Relaxed structures: amorphous Mg54Si37Ta9 oxide

A learned potential made each cell by melting and quenching, and set its density. DFT then relaxed only the atoms.

A cell of the glass (Mg17O46Si12Ta2), relaxed in r2SCAN:
77
Lattice="9.8635 0 0 0 9.8635 0 0 0 9.8635" pbc="T T T"
Mg 2.36 5.504 0.042
O 0.789 4.415 0.091
O 6.451 3.406 0.227
Si 5.556 4.797 0.192
O 3.989 4.379 0.316
Mg 3.398 2.37 0.373
O 8.945 2.453 0.58
O 1.659 7.236 0.648
O 9.572 9.108 0.66
O 6.828 0.893 0.947
O 4.248 8.847 0.994
Mg 0.509 0.963 1.178
Si 7.391 2.381 1.157
O 6.022 5.846 1.346
Mg 8.156 7.658 1.414
Mg 9.415 4.24 1.711
Mg 2.696 8.049 2.128
Mg 5.543 0.086 2.222
O 3.798 1.647 2.158
O 9.12 6.141 2.321
O 6.548 8.104 2.513
O 7.568 3.037 2.611
O 1.634 0.108 2.691
Si 5.704 6.719 2.713
O 0.726 3.272 2.93
O 4.132 6.864 2.987
Si 2.844 1.031 3.294
O 1.526 7.05 3.555
Si 9.837 6.518 3.719
O 6.397 5.9 3.956
O 3.763 9.651 3.993
O 6.073 0.877 4.236
O 9.195 7.835 4.426
O 2.348 1.964 4.541
Mg 7.26 2.502 4.459
Mg 3.143 6.375 4.63
Ta 0.879 3.533 4.722
O 9.719 5.169 4.678
Mg 1.134 8.693 4.813
O 2.413 4.574 5.028
Si 5.017 9.845 5.062
O 9.125 2.17 5.327
Mg 7.546 8.187 5.339
Si 6.211 5.447 5.502
O 5.599 8.469 5.601
O 6.604 3.905 5.751
O 4.683 5.775 6.016
O 2.409 7.688 5.996
O 0.901 0.287 6.106
O 4.262 0.707 6.362
Si 9.303 0.903 6.419
O 7.157 6.477 6.424
Mg 2.369 1.527 6.479
O 8.13 9.66 6.462
Mg 3.217 4.526 6.828
O 1.274 3.151 7.008
Mg 5.412 7.301 7.28
O 3.934 2.885 7.59
Si 2.338 7.474 7.577
Si 4.816 1.564 7.658
O 6.387 1.698 7.71
Mg 6.855 3.565 7.726
O 9.18 1.421 7.988
O 2.461 5.914 7.984
O 8.649 4.144 8.119
Mg 8.022 5.976 8.16
O 1.026 8.2 8.217
O 3.73 8.125 8.251
Mg 7.52 0.247 8.48
O 6.038 5.395 8.608
Ta 0.295 3.076 8.7
O 6.09 8.693 8.742
O 4.262 0.785 9.003
Si 4.609 9.041 9.324
O 8.903 6.982 9.495
O 1.585 1.877 9.638
Si 0.397 7.874 9.699

A cell of the glass (Mg17O49Si11Ta4), relaxed in r2SCAN:
81
Lattice="10.0379 0 0 0 10.0379 0 0 0 10.0379" pbc="T T T"
O 8.251 1.157 0.245
Si 8.344 5.186 0.17
Si 4.767 9.871 0.206
Mg 3.29 7.224 0.316
O 4.612 1.396 0.553
O 7.784 6.641 0.819
Ta 2.894 2.404 0.917
Mg 5.801 5.765 0.999
O 9.271 4.518 1.288
O 1.832 8.242 1.389
O 9.429 9.251 1.477
O 2.163 3.94 1.604
Si 8.609 0.603 1.722
O 4.977 9.041 1.655
O 4.106 6.288 1.989
O 7.187 0.294 2.426
Mg 0.824 5.08 2.431
Si 0.546 8.476 2.361
O 2.66 1.342 2.497
O 9.392 1.706 2.572
Mg 8.417 3.451 2.731
O 6.762 4.832 2.825
Mg 3.076 9.446 2.83
Si 6.001 9.371 2.926
Mg 7.921 6.623 2.973
O 9.934 7.089 2.962
Si 3.604 6.413 3.52
Mg 1.017 1.422 3.589
O 1.07 9.439 3.555
O 6.63 8.093 3.676
O 4.921 0.254 3.754
O 9.677 4.402 3.923
O 2.163 5.702 3.891
O 3.545 7.935 4.061
O 7.364 2.777 4.359
O 4.556 5.445 4.515
Ta 6.204 4.403 4.638
O 4.615 2.859 4.715
Mg 0.617 6.987 4.906
Si 4.738 1.258 5.044
O 1.353 2.88 5.117
Mg 3.043 4.133 5.094
O 7.337 5.818 5.169
Si 0.174 4.029 5.394
O 3.418 0.705 5.801
Mg 6.943 7.723 5.752
O 8.969 7.966 5.816
O 6.092 0.931 5.877
Mg 3.373 8.66 5.949
O 9.001 0.698 5.963
Ta 7.688 1.995 6.125
O 0.534 5.417 6.181
O 1.497 8.143 6.261
O 9.094 3.422 6.412
O 6.569 3.776 6.564
Mg 2.137 1.912 6.802
O 4.95 7.85 6.808
Mg 8.082 5.198 7.022
Ta 9.996 9.142 6.952
O 2.806 3.769 7.114
O 1.149 0.463 7.556
O 4.788 5.311 7.678
O 7.043 6.811 7.723
Mg 0.827 6.262 8.002
Si 5.42 6.831 7.984
O 7.162 1.864 8.097
O 8.324 9.472 8.225
Si 3.409 4.655 8.338
Mg 5.916 3.476 8.541
O 0.283 8.101 8.617
O 9.119 5.583 8.808
O 2.479 5.848 8.922
Si 7.471 0.553 9.002
Mg 8.329 7.632 9.116
Mg 1.577 9.697 9.408
O 6.162 9.734 9.421
O 4.014 3.627 9.456
O 5.107 6.966 9.56
O 3.484 9.184 9.564
O 1.674 1.571 9.927
O 6.937 4.428 9.886

A cell of the glass (Mg17O46Si12Ta2), relaxed in r2SCAN:
77
Lattice="9.8635 0 0 0 9.8635 0 0 0 9.8635" pbc="T T T"
Si 6.255 8.885 0.167
Mg 7.347 3.511 0.349
O 3.206 6.517 0.524
Si 2.095 7.772 0.507
O 0.625 7.083 0.735
O 8.256 5.248 0.775
O 7.251 7.667 0.815
O 5.594 5.508 0.979
Si 9.68 1.103 1.099
O 5.726 9.836 1.29
O 8.44 2.181 1.427
Si 7.028 6.15 1.355
Mg 5.132 1.739 1.51
O 9.214 9.516 1.607
O 1.155 1.781 1.734
O 2.476 8.755 1.799
Mg 0.15 5.416 1.97
O 1.833 4.325 2.328
Mg 3.44 5.596 2.376
O 3.63 2.45 2.639
Si 2.021 2.747 2.762
O 6.352 2.711 2.811
Si 7.94 2.444 3.023
O 7.17 6.197 2.979
Si 2.228 8.707 3.397
O 8.68 3.742 3.537
Mg 8.827 9.053 3.458
O 2.357 7.069 3.688
O 9.845 6.132 3.832
O 8.373 1.119 3.887
O 5.668 8.08 3.875
O 0.842 9.3 3.926
O 4.725 5.559 3.982
Si 6.027 6.517 4.112
Mg 4.871 2.557 4.212
O 1.582 2.37 4.3
O 3.396 9.371 4.314
O 5.62 0.794 4.596
Si 1.294 6.335 4.744
Mg 8.439 5.157 4.801
Si 4.94 9.227 4.802
Mg 0.346 1.02 5.116
O 2.171 5.134 5.339
O 6.798 6.217 5.497
Mg 7.315 0.867 5.595
O 8.342 8.796 5.624
Mg 2.185 3.311 5.885
Mg 4.042 5.349 5.906
O 4.212 3.27 6.05
O 0.836 7.274 5.964
O 5.173 8.755 6.339
O 8.794 1.886 6.451
O 9.175 4.644 6.561
Si 9.655 8.35 6.578
O 0.653 9.694 6.792
Mg 6.834 7.697 6.981
O 6.308 1.709 7.115
Si 9.412 3.178 7.225
O 1.119 2.758 7.396
O 3.858 6.648 7.41
O 8.924 7.548 7.842
Mg 3.793 8.735 7.834
Ta 4.807 2.435 7.888
O 3.553 1.066 8.022
Mg 8.434 5.545 8.231
Mg 1.511 0.78 8.27
O 6.503 6.026 8.288
Mg 7.875 1.349 8.397
O 4.261 4.242 8.52
O 8.494 3.356 8.597
O 7.312 9.436 8.922
Ta 4.709 6.035 8.962
O 2.161 8.709 9.051
O 5.083 8.096 9.218
O 9.743 0.922 9.359
O 5.796 2.439 9.598
Mg 9.072 8.424 9.766

A cell of the glass (Mg17O49Si11Ta4), relaxed in r2SCAN:
81
Lattice="10.0379 0 0 0 10.0379 0 0 0 10.0379" pbc="T T T"
Si 3.052 4.994 0.256
O 5.601 0.911 0.407
O 4.684 5.347 0.41
O 8.409 2.408 0.542
O 9.23 7.483 0.661
O 0.02 4.584 0.792
O 6.216 7.569 0.776
Mg 0.736 6.348 1.183
O 8.238 9.99 1.407
Si 5.097 6.622 1.456
Mg 5.048 9.329 1.467
Mg 9.834 1.201 1.577
O 1.58 2.114 1.644
O 3.866 7.645 1.641
O 3.239 0.204 1.679
O 2.349 5.079 1.678
Si 9.115 8.7 1.73
Mg 6.911 1.337 1.84
O 0.569 9.336 1.955
Mg 0.976 3.846 2.547
Mg 2.326 8.428 2.491
Si 2.675 1.389 2.602
O 5.527 5.88 2.819
O 9.393 2.585 3.012
O 6.579 2.94 3.029
O 5.862 0.087 3.084
O 3.661 2.536 3.104
O 0.896 6.95 3.094
O 8.546 8.007 3.183
Mg 4.91 4.013 3.347
O 8.226 5.147 3.726
O 2.084 0.839 4.064
Ta 8.086 3.399 4.069
Mg 6.972 6.704 4.086
Si 9.877 7.638 4.086
O 1.08 4.359 4.51
O 2.955 8.407 4.472
Si 5.916 10.009 4.688
O 0.406 9.01 4.763
Si 1.916 9.507 4.998
Mg 3.458 2.046 5.07
O 6.109 8.42 5.146
O 4.356 3.717 5.34
O 7.191 0.68 5.411
O 9.229 6.931 5.409
O 4.551 0.478 5.474
O 5.727 5.928 5.471
Mg 4.407 7.37 5.453
O 9.284 2.808 5.732
O 6.929 3.609 5.823
Si 5.576 4.475 6.111
Ta 0.675 3.989 6.212
O 1.961 2.52 6.584
O 2.004 9.992 6.551
Mg 7.7 1.999 6.757
Mg 7.449 9.17 6.819
O 2.219 5.158 7.044
Si 9.43 6.801 7.033
Mg 4.007 9.682 7.236
O 9.51 5.194 7.286
O 3.489 7.597 7.257
O 9.043 0.424 7.384
O 0.851 7.373 7.513
Ta 0.692 1.094 7.606
Mg 3.402 3.524 7.594
O 5.067 4.537 7.636
O 8.199 7.541 7.743
Si 2.292 6.629 7.772
O 5.955 9.74 8.007
O 0.05 2.89 8.228
O 4.053 1.358 8.384
O 6.598 2.333 8.435
Si 5.644 1.066 8.836
O 1.29 0.64 9.225
Mg 5.894 4.113 9.252
O 2.338 6.224 9.401
O 3.077 3.568 9.546
O 7.576 5.021 9.468
Ta 8.992 3.786 9.596
Mg 7.664 7.054 9.613
Mg 2.846 1.582 10.019

A cell of the glass (Mg17O46Si12Ta2), relaxed in r2SCAN:
77
Lattice="9.8635 0 0 0 9.8635 0 0 0 9.8635" pbc="T T T"
O 1.496 7.039 0.02
Mg 6.146 6.295 0.081
O 1.479 4.051 0.173
Si 4.001 8.865 0.21
O 5.099 0.098 0.784
O 7.702 0.845 0.821
O 2.697 2.145 1.312
O 0.203 9.181 1.395
Si 2.238 3.676 1.557
O 6.8 5.266 1.568
O 9.257 6.179 1.629
O 3.282 8.598 1.641
Mg 5.33 3.946 1.727
O 3.453 4.763 1.718
Mg 0.918 7.406 1.853
Ta 8.833 0.346 2.299
Mg 3.827 0.929 2.434
Si 8.053 5.588 2.525
O 5.202 2.246 2.77
O 9.567 2.001 2.905
O 1.403 3.974 2.934
O 7.412 9.195 3.01
Si 3.42 8.139 3.245
O 8.577 4.272 3.305
O 2.025 7.296 3.427
Si 0.044 3.403 3.644
Mg 3.417 5.479 3.57
O 4.596 7.116 3.593
O 7.543 6.606 3.72
O 5.353 4.478 3.908
O 9.599 9.451 3.999
O 3.232 9.573 3.952
Si 5.374 2.881 4.25
Ta 8.204 8.213 4.591
Mg 1.368 8.796 4.89
Mg 5.95 6.009 4.976
O 6.609 2.246 5.081
O 3.963 2.645 5.086
O 0.209 3.425 5.244
O 2.834 5.324 5.351
O 9.64 7.394 5.435
Mg 8.183 3.107 5.904
O 6.957 8.66 5.895
O 7.46 5.073 6.136
O 1.217 0.369 6.304
Mg 1.73 4.084 6.424
O 2.432 7.811 6.407
Mg 6.636 0.715 6.52
Si 3.262 6.387 6.501
O 4.853 6.701 6.555
Si 4.078 2.267 6.662
O 4.534 0.73 6.762
O 8.546 1.288 6.784
Mg 2.899 9.61 7.075
Mg 0.594 7.136 7.216
O 5.292 3.187 7.277
Si 9.845 0.483 7.379
O 2.718 2.655 7.438
Si 7.902 5.409 7.64
Mg 6.034 7.997 7.59
O 2.516 5.623 7.739
O 9.514 5.486 7.872
O 9.668 8.779 7.904
O 7.203 6.664 8.38
O 6.456 9.814 8.436
O 7.42 4.068 8.517
Si 5.868 3.613 8.707
O 0.524 1.129 8.783
O 2.932 9.547 9.076
Mg 2.002 2.187 9.223
O 5.003 4.731 9.481
O 4.671 7.517 9.487
Mg 0.96 9.053 9.475
Mg 3.14 5.838 9.568
O 5.855 2.337 9.71
Si 6.357 0.769 9.803
Mg 0.228 5.54 9.756

A cell of the glass (Mg17O46Si12Ta2), relaxed in r2SCAN:
77
Lattice="9.8635 0 0 0 9.8635 0 0 0 9.8635" pbc="T T T"
Mg 6.538 2.997 0.048
O 5.608 6.3 0.302
O 7.311 8.943 0.289
Mg 7.652 6.767 0.437
O 4.783 2.264 0.553
Si 0.041 2.618 0.804
O 1.455 1.857 0.873
O 7.521 4.37 0.975
O 8.634 1.662 1.098
O 1.657 7.588 1.222
Mg 1.664 9.779 1.417
Mg 4.134 5.849 1.546
O 0.141 3.989 1.679
O 9.587 9.096 1.898
Ta 7.872 9.761 1.87
O 3.922 0.219 1.958
Si 4.816 1.555 2.021
Si 8.543 4.571 2.196
O 6.403 1.322 2.441
O 8.484 6.217 2.42
Mg 0.266 7.349 2.892
O 5.429 5.202 2.987
O 4.325 2.715 3.095
O 7.1 8.542 3.131
O 3.332 6.841 3.169
Mg 3.606 8.843 3.426
O 1.838 9.796 3.439
O 8.366 3.859 3.646
Mg 6.825 6.549 3.596
Si 4.861 4.018 3.947
O 8.775 0.875 4.024
Mg 7.246 2.23 4.132
O 1.077 5.705 4.235
Si 2.674 6.006 4.417
Ta 0.623 0.39 4.708
O 3.489 4.586 4.689
O 9.715 8.386 4.665
O 5.986 3.578 4.998
Mg 9.854 3.988 4.975
Mg 7.701 9.127 5.002
O 4.429 9.267 5.086
O 1.113 2.198 5.248
O 6.746 6.971 5.521
O 6.604 0.903 5.607
O 2.784 6.981 5.712
Si 5.109 0.442 6.13
Mg 0.865 7.431 6.065
Mg 4.5 7.719 6.416
O 4.384 1.852 6.491
Mg 2.603 2.675 6.489
O 1.364 9.463 6.474
O 9.222 6.227 6.63
O 8.844 3.476 6.728
Mg 6.056 2.922 6.834
Si 7.803 7.023 6.771
O 8.093 8.592 6.987
O 5.308 9.306 7.425
O 2.065 4.412 7.453
O 9.538 0.977 7.747
O 4.312 6.147 7.813
Si 1.181 0.364 7.912
Si 8.795 2.393 7.906
O 2.232 1.543 8.145
Mg 9.822 5.05 8.099
O 7.017 6.438 8.112
O 7.274 1.93 8.303
Mg 7.071 9.666 8.278
O 5.802 4.12 8.406
Si 2.871 5.469 8.374
O 1.882 6.777 8.443
Si 5.665 5.688 8.679
O 9.589 3.228 9.117
O 1.097 9.13 9.14
O 9.483 6.675 9.494
Si 0.99 7.519 9.633
Mg 2.981 2.652 9.69
O 3.17 4.789 9.82
